Relaxed surfaces of PtIn (C2/m)

Miller indices refer to the conventional cell with roughly a = 13.0 Å, b = 4.4 Å, c = 5.6 Å, beta = 102.0°. A slab's termination, or an adsorbate's site, needn't be the most stable one. Unless it was free, the lattice is the bulk crystal's, which may come from another functional.

A (100) slab (8 In and 8 Pt atoms), relaxed in r2SCAN with the first 7 atoms held:
16
Lattice="4.3169 0 0 0 5.5512 0 0 0 26.0146" pbc="T T F"
Pt 2.158 1.204 11.29
Pt 2.158 3.98 11.29
In 0 5.419 12.352
In 2.158 2.441 13.663
Pt 2.158 5.125 14.065
Pt 0 1.263 15.007
In 0 3.947 15.41
In 0 3.975 7.293
Pt 0 1.147 7.755
Pt 2.158 2.848 8.568
In 2.158 0 8.869
In 0 2.554 10.304
In 2.158 0.804 16.729
Pt 0 2.268 17.704
Pt 0 5.076 17.865
In 2.158 3.594 18.579

A (510) slab (20 In and 20 Pt atoms), relaxed in r2SCAN:
40
Lattice="5.5512 0 0 -1.5715 12.5948 0 0 0 23.647" pbc="T T F"
In 2.309 6.495 7.157
In -0.102 3.901 7.255
Pt 1.23 1.484 7.401
In 3.926 9.068 7.431
Pt -0.489 6.571 7.479
Pt 1.173 9.003 7.459
In 1.135 11.799 7.497
Pt 4.007 1.555 7.566
In 5.487 0.271 9.424
In 2.404 2.738 9.433
Pt -0.363 10.416 9.441
Pt 1.242 5.277 9.484
Pt 2.467 10.428 9.523
In 3.917 5.532 9.743
In 1.016 8.055 9.929
Pt 5.07 3.035 9.98
In 3.876 9.101 11.548
In 0.888 11.627 11.496
Pt 1.271 1.556 11.67
Pt -0.367 6.694 11.824
Pt 2.408 6.694 11.824
Pt 3.545 11.833 11.977
In 0.941 4.287 12.099
In 3.929 1.761 12.151
In 3.801 5.334 13.718
Pt -0.253 10.354 13.667
In 0.9 7.856 13.904
Pt 2.35 2.96 14.124
In 0.901 0.522 14.224
Pt 5.18 2.972 14.206
Pt 3.575 8.112 14.163
In 2.413 10.651 14.214
In 3.682 1.59 16.15
Pt 0.81 11.834 16.081
In 0.891 4.32 16.216
Pt 3.643 4.385 16.188
Pt -0.246 6.817 16.168
Pt 3.586 11.904 16.246
In -0.633 9.488 16.392
In 2.507 6.893 16.49

A (31-1) slab (32 In and 32 Pt atoms), relaxed in r2SCAN:
64
Lattice="7.9154 0 0 -3.2278 13.689 0 0 0 25.8278" pbc="T T F"
Pt 7.856 0.243 7.705
In 0.839 11.54 8.116
Pt 5.114 0.319 8.226
In 2.541 4.687 8.172
Pt 3.425 7.207 8.317
In 6.81 2.561 8.359
In 5.136 9.314 8.453
Pt -1.736 11.872 8.537
In 2.39 0.795 8.568
Pt -0.039 5.04 8.645
In 0.645 7.597 8.676
Pt 4.149 2.819 9.164
In 5.338 5.529 9.157
Pt 2.427 9.661 9.153
In 3.581 12.163 9.332
Pt -0.458 9.817 9.913
Pt 1.266 3.001 9.992
In 5.174 0.748 10.912
Pt 6.249 3.31 11.018
In 3.517 7.552 10.971
Pt 4.511 10.128 11.101
In 0.216 5.282 11.309
In -1.467 12.14 11.252
Pt 2.594 1.085 11.452
Pt 0.938 7.926 11.498
In 3.409 3.728 11.647
In 1.671 10.561 11.64
In 0.04 1.501 12.049
Pt 5.253 5.768 12
In -1.618 8.347 12.015
Pt 3.599 12.622 12.026
Pt 2.37 5.995 12.939
Pt 0.725 12.85 12.888
In 6.283 3.656 13.779
Pt -0.504 6.224 13.802
In 4.713 10.498 13.813
Pt -2.159 13.077 13.828
In 2.913 1.429 14.181
In 1.423 8.285 14.188
Pt 2.157 10.92 14.33
Pt 3.728 4.072 14.376
In 2.879 13.564 14.519
In 4.562 6.706 14.576
Pt -1.416 8.718 14.727
Pt 0.074 1.847 14.81
In 1.149 4.409 14.916
In -0.422 11.293 14.857
Pt 5.056 2.155 15.835
Pt 3.553 9.029 15.915
In -0.486 6.683 16.496
Pt 2.173 2.338 16.664
Pt 0.668 9.185 16.675
In -2.243 13.317 16.671
Pt 6.362 0.117 17.183
In 2.45 11.249 17.152
In 3.932 4.362 17.26
Pt 4.831 6.974 17.291
In -2.041 9.532 17.375
In -0.488 2.596 17.469
Pt -0.33 11.638 17.511
Pt 1.208 4.837 17.602
In 3.782 0.47 17.656
In 2.256 7.305 17.712
Pt 6.382 4.914 18.122

A (110) slab (12 In and 12 Pt atoms), relaxed in r2SCAN:
24
Lattice="5.5512 0 0 -1.5715 6.8422 0 0 0 25.9594" pbc="T T F"
In 1.715 0.429 7.309
In -0.168 3.171 8.146
Pt 2.718 2.889 8.171
Pt 1.284 5.317 8.801
Pt 4.026 5.451 8.873
In 3.946 0.777 9.638
Pt 1.026 1.297 9.844
In 2.579 3.818 10.653
In -0.097 5.789 11.207
Pt 2.813 1.449 12.081
In -0.066 1.868 12.282
Pt 1.204 4.118 12.98
Pt 3.98 4.118 12.98
In 2.474 6.369 13.678
Pt -0.405 6.788 13.878
In 2.505 2.448 14.752
In -0.171 4.419 15.306
Pt 2.954 0.098 16.115
In 0.034 0.618 16.322
Pt 3.934 2.786 17.087
Pt 1.124 2.92 17.158
In 2.576 5.066 17.814
Pt -0.31 5.348 17.788
In 2.265 0.966 18.65

A (100) slab (8 In and 8 Pt atoms), relaxed in r2SCAN with the first 8 atoms held:
16
Lattice="4.3169 0 0 0 5.5512 0 0 0 26.0146" pbc="T T F"
In 0 2.54 10.228
Pt 2.158 1.204 11.29
Pt 2.158 3.98 11.29
In 0 5.419 12.352
In 2.158 2.441 13.663
Pt 2.158 5.125 14.065
Pt 0 1.263 15.007
In 0 3.947 15.41
In 0 3.987 7.251
Pt 0 1.146 7.722
Pt 2.158 2.859 8.523
In 2.158 0.005 8.864
In 2.158 0.804 16.729
Pt 0 2.267 17.704
Pt 0 5.076 17.865
In 2.158 3.594 18.579

A (100) slab with H added as an adsorbate (1 H, 16 In and 16 Pt atoms), relaxed in r2SCAN with the first 24 atoms held:
33
Lattice="4.3169 5.5512 0 -4.3169 5.5512 0 0 0 26.0146" pbc="T T F"
In 0 3.987 6.001
In 0 9.538 6.001
Pt 0 1.146 6.472
Pt 0 6.698 6.472
Pt -2.158 2.859 7.273
Pt 2.158 2.859 7.273
In -2.158 5.556 7.614
In 2.158 5.556 7.614
In 0 2.54 8.978
In 0 8.091 8.978
Pt -2.158 3.98 10.04
Pt 2.158 3.98 10.04
Pt -2.158 6.755 10.04
Pt 2.158 6.755 10.04
In 0 5.419 11.102
In 0 10.971 11.102
In -2.158 7.992 12.413
In 2.158 7.992 12.413
Pt -2.158 5.125 12.815
Pt 2.158 5.125 12.815
Pt 0 1.263 13.757
Pt 0 6.814 13.757
In 0 3.947 14.16
In 0 9.499 14.16
In -2.182 6.37 15.463
In 2.184 6.373 15.469
Pt -0.004 7.864 16.396
Pt 0.007 2.266 16.593
Pt 0.001 5.1 16.557
Pt 0.001 10.61 16.756
In -2.15 3.605 17.371
In 2.155 3.605 17.383
H 0.015 0.98 17.746

A (100) slab with H added as an adsorbate (1 H, 16 In and 16 Pt atoms), relaxed in r2SCAN with the first 22 atoms held:
33
Lattice="4.3169 5.5512 0 -4.3169 5.5512 0 0 0 26.0146" pbc="T T F"
In -2.158 3.594 6.186
In 2.158 3.594 6.186
Pt 0 5.076 6.9
Pt 0 10.627 6.9
Pt 0 2.267 7.061
Pt 0 7.818 7.061
In -2.158 6.355 8.035
In 2.158 6.355 8.035
In 0 3.947 9.355
In 0 9.499 9.355
Pt 0 1.263 9.757
Pt 0 6.814 9.757
Pt -2.158 5.125 10.7
Pt 2.158 5.125 10.7
In -2.158 7.992 11.102
In 2.158 7.992 11.102
In 0 5.419 12.413
In 0 10.971 12.413
Pt -2.158 3.98 13.475
Pt 2.158 3.98 13.475
Pt -2.158 6.755 13.475
Pt 2.158 6.755 13.475
In -0.013 2.564 14.463
In 0.012 8.113 14.466
In 2.148 5.544 15.834
In -2.189 5.578 15.917
Pt 2.16 2.849 16.184
Pt -2.164 2.894 16.296
Pt -0.05 1.178 17.041
Pt -0.007 6.703 16.99
In 0.092 4.041 17.486
In -0.059 9.561 17.484
H 2.69 7.508 17.617

A (100) slab with H added as an adsorbate (1 H, 16 In and 16 Pt atoms), relaxed in r2SCAN with the first 22 atoms held:
33
Lattice="4.3169 5.5512 0 -4.3169 5.5512 0 0 0 26.0146" pbc="T T F"
In -2.158 3.594 6.186
In 2.158 3.594 6.186
Pt 0 5.076 6.9
Pt 0 10.627 6.9
Pt 0 2.267 7.061
Pt 0 7.818 7.061
In -2.158 6.355 8.035
In 2.158 6.355 8.035
In 0 3.947 9.355
In 0 9.499 9.355
Pt 0 1.263 9.757
Pt 0 6.814 9.757
Pt -2.158 5.125 10.7
Pt 2.158 5.125 10.7
In -2.158 7.992 11.102
In 2.158 7.992 11.102
In 0 5.419 12.413
In 0 10.971 12.413
Pt -2.158 3.98 13.475
Pt 2.158 3.98 13.475
Pt -2.158 6.755 13.475
Pt 2.158 6.755 13.475
In -0.015 2.568 14.446
In -0.001 8.1 14.452
In -2.164 5.527 15.903
In 2.145 5.518 15.873
Pt -2.177 2.839 16.203
Pt 2.109 2.778 16.167
Pt 0.008 6.637 17.015
Pt -0.021 1.098 17.135
In -0.003 3.94 17.477
In -0.03 9.426 17.467
H 3.323 6.08 18.25

A (100) slab with S added as an adsorbate (16 In, 16 Pt and 1 S atoms), relaxed in r2SCAN with the first 22 atoms held:
33
Lattice="4.3169 5.5512 0 -4.3169 5.5512 0 0 0 26.0146" pbc="T T F"
In -2.158 3.594 6.186
In 2.158 3.594 6.186
Pt 0 5.076 6.9
Pt 0 10.627 6.9
Pt 0 2.267 7.061
Pt 0 7.818 7.061
In -2.158 6.355 8.035
In 2.158 6.355 8.035
In 0 3.947 9.355
In 0 9.499 9.355
Pt 0 1.263 9.757
Pt 0 6.814 9.757
Pt -2.158 5.125 10.7
Pt 2.158 5.125 10.7
In -2.158 7.992 11.102
In 2.158 7.992 11.102
In 0 5.419 12.413
In 0 10.971 12.413
Pt -2.158 3.98 13.475
Pt 2.158 3.98 13.475
Pt -2.158 6.755 13.475
Pt 2.158 6.755 13.475
In -0.019 2.577 14.516
In 0.03 8.114 14.471
In -2.176 5.481 15.829
In 2.195 5.492 15.885
Pt 2.163 2.795 16.134
Pt -2.101 2.796 16.288
Pt 0.029 6.678 16.955
Pt -0.009 0.962 17.139
In 0.074 9.437 17.588
In -0.168 4.112 17.685
S 1.504 2.396 18.394

A (100) slab with S added as an adsorbate (16 In, 16 Pt and 1 S atoms), relaxed in r2SCAN with the first 22 atoms held:
33
Lattice="4.3169 5.5512 0 -4.3169 5.5512 0 0 0 26.0146" pbc="T T F"
In -2.158 3.594 6.186
In 2.158 3.594 6.186
Pt 0 5.076 6.9
Pt 0 10.627 6.9
Pt 0 2.267 7.061
Pt 0 7.818 7.061
In -2.158 6.355 8.035
In 2.158 6.355 8.035
In 0 3.947 9.355
In 0 9.499 9.355
Pt 0 1.263 9.757
Pt 0 6.814 9.757
Pt -2.158 5.125 10.7
Pt 2.158 5.125 10.7
In -2.158 7.992 11.102
In 2.158 7.992 11.102
In 0 5.419 12.413
In 0 10.971 12.413
Pt -2.158 3.98 13.475
Pt 2.158 3.98 13.475
Pt -2.158 6.755 13.475
Pt 2.158 6.755 13.475
In 0 2.557 14.494
In 0 8.108 14.494
In 2.158 5.504 15.774
In -2.158 5.683 16.008
Pt -2.158 3.02 16.221
Pt 2.158 2.831 16.256
Pt -0.128 1.167 17.149
Pt 0.128 6.719 17.149
In 0.107 4.043 17.52
In -0.107 9.594 17.52
S 2.158 7.376 18.287

A (100) slab with S added as an adsorbate (16 In, 16 Pt and 1 S atoms), relaxed in r2SCAN with the first 22 atoms held:
33
Lattice="4.3169 5.5512 0 -4.3169 5.5512 0 0 0 26.0146" pbc="T T F"
In -2.158 3.594 6.186
In 2.158 3.594 6.186
Pt 0 5.076 6.9
Pt 0 10.627 6.9
Pt 0 2.267 7.061
Pt 0 7.818 7.061
In -2.158 6.355 8.035
In 2.158 6.355 8.035
In 0 3.947 9.355
In 0 9.499 9.355
Pt 0 1.263 9.757
Pt 0 6.814 9.757
Pt -2.158 5.125 10.7
Pt 2.158 5.125 10.7
In -2.158 7.992 11.102
In 2.158 7.992 11.102
In 0 5.419 12.413
In 0 10.971 12.413
Pt -2.158 3.98 13.475
Pt 2.158 3.98 13.475
Pt -2.158 6.755 13.475
Pt 2.158 6.755 13.475
In 0 2.574 14.45
In -0.002 8.112 14.456
In -2.024 5.491 15.908
In 2.023 5.491 15.909
Pt -2.139 2.808 16.168
Pt 2.133 2.812 16.176
Pt 0 0.99 16.854
Pt 0 6.814 17.144
In 0 9.522 17.45
In -0.004 3.473 17.772
S -0.037 5.52 19.017

A (100) slab (16 In and 16 Pt atoms), relaxed in HSE06+D4 with the first 22 atoms held:
32
Lattice="4.3169 5.5512 0 -4.3169 5.5512 0 0 0 26.0146" pbc="T T F"
In -2.158 3.594 6.186
In 2.158 3.594 6.186
Pt 0 5.076 6.9
Pt 0 10.627 6.9
Pt 0 2.267 7.061
Pt 0 7.818 7.061
In -2.158 6.355 8.035
In 2.158 6.355 8.035
In 0 3.947 9.355
In 0 9.499 9.355
Pt 0 1.263 9.757
Pt 0 6.814 9.757
Pt -2.158 5.125 10.7
Pt 2.158 5.125 10.7
In -2.158 7.992 11.102
In 2.158 7.992 11.102
In 0 5.419 12.413
In 0 10.971 12.413
Pt -2.158 3.98 13.475
Pt 2.158 3.98 13.475
Pt -2.158 6.755 13.475
Pt 2.158 6.755 13.475
In 0 2.538 14.409
In 0 8.089 14.409
In -2.158 5.531 15.862
In 2.158 5.531 15.862
Pt -2.158 2.814 16.095
Pt 2.158 2.814 16.095
Pt 0 1.131 16.951
Pt 0 6.682 16.951
In 0 3.948 17.337
In 0 9.5 17.337

A (100) slab with S added as an adsorbate (16 In, 16 Pt and 1 S atoms), relaxed in HSE06+D4 with the first 22 atoms held:
33
Lattice="4.3169 5.5512 0 -4.3169 5.5512 0 0 0 26.0146" pbc="T T F"
In -2.158 3.594 6.186
In 2.158 3.594 6.186
Pt 0 5.076 6.9
Pt 0 10.627 6.9
Pt 0 2.267 7.061
Pt 0 7.818 7.061
In -2.158 6.355 8.035
In 2.158 6.355 8.035
In 0 3.947 9.355
In 0 9.499 9.355
Pt 0 1.263 9.757
Pt 0 6.814 9.757
Pt -2.158 5.125 10.7
Pt 2.158 5.125 10.7
In -2.158 7.992 11.102
In 2.158 7.992 11.102
In 0 5.419 12.413
In 0 10.971 12.413
Pt -2.158 3.98 13.475
Pt 2.158 3.98 13.475
Pt -2.158 6.755 13.475
Pt 2.158 6.755 13.475
In -0.005 2.541 14.423
In 0.005 8.092 14.423
In 2.158 5.481 15.742
In -2.158 5.642 15.957
Pt 2.158 2.779 16.144
Pt -2.158 2.984 16.142
Pt -0.118 1.147 17.069
Pt 0.118 6.698 17.069
In 0.102 4.007 17.377
In -0.102 9.558 17.377
S 2.158 7.276 18.154

A (100) slab with S added as an adsorbate (16 In, 16 Pt and 1 S atoms), relaxed in HSE06+D4 with the first 22 atoms held:
33
Lattice="4.3169 5.5512 0 -4.3169 5.5512 0 0 0 26.0146" pbc="T T F"
In -2.158 3.594 6.186
In 2.158 3.594 6.186
Pt 0 5.076 6.9
Pt 0 10.627 6.9
Pt 0 2.267 7.061
Pt 0 7.818 7.061
In -2.158 6.355 8.035
In 2.158 6.355 8.035
In 0 3.947 9.355
In 0 9.499 9.355
Pt 0 1.263 9.757
Pt 0 6.814 9.757
Pt -2.158 5.125 10.7
Pt 2.158 5.125 10.7
In -2.158 7.992 11.102
In 2.158 7.992 11.102
In 0 5.419 12.413
In 0 10.971 12.413
Pt -2.158 3.98 13.475
Pt 2.158 3.98 13.475
Pt -2.158 6.755 13.475
Pt 2.158 6.755 13.475
In 0.018 8.094 14.406
In -0.003 2.555 14.464
In -2.174 5.474 15.801
In 2.164 5.472 15.854
Pt -2.123 2.77 16.15
Pt -2.142 8.327 16.074
Pt 0.013 6.66 16.903
Pt -0.024 0.965 17.048
In 0.07 9.431 17.451
In -0.152 4.054 17.557
S 1.49 2.347 18.306
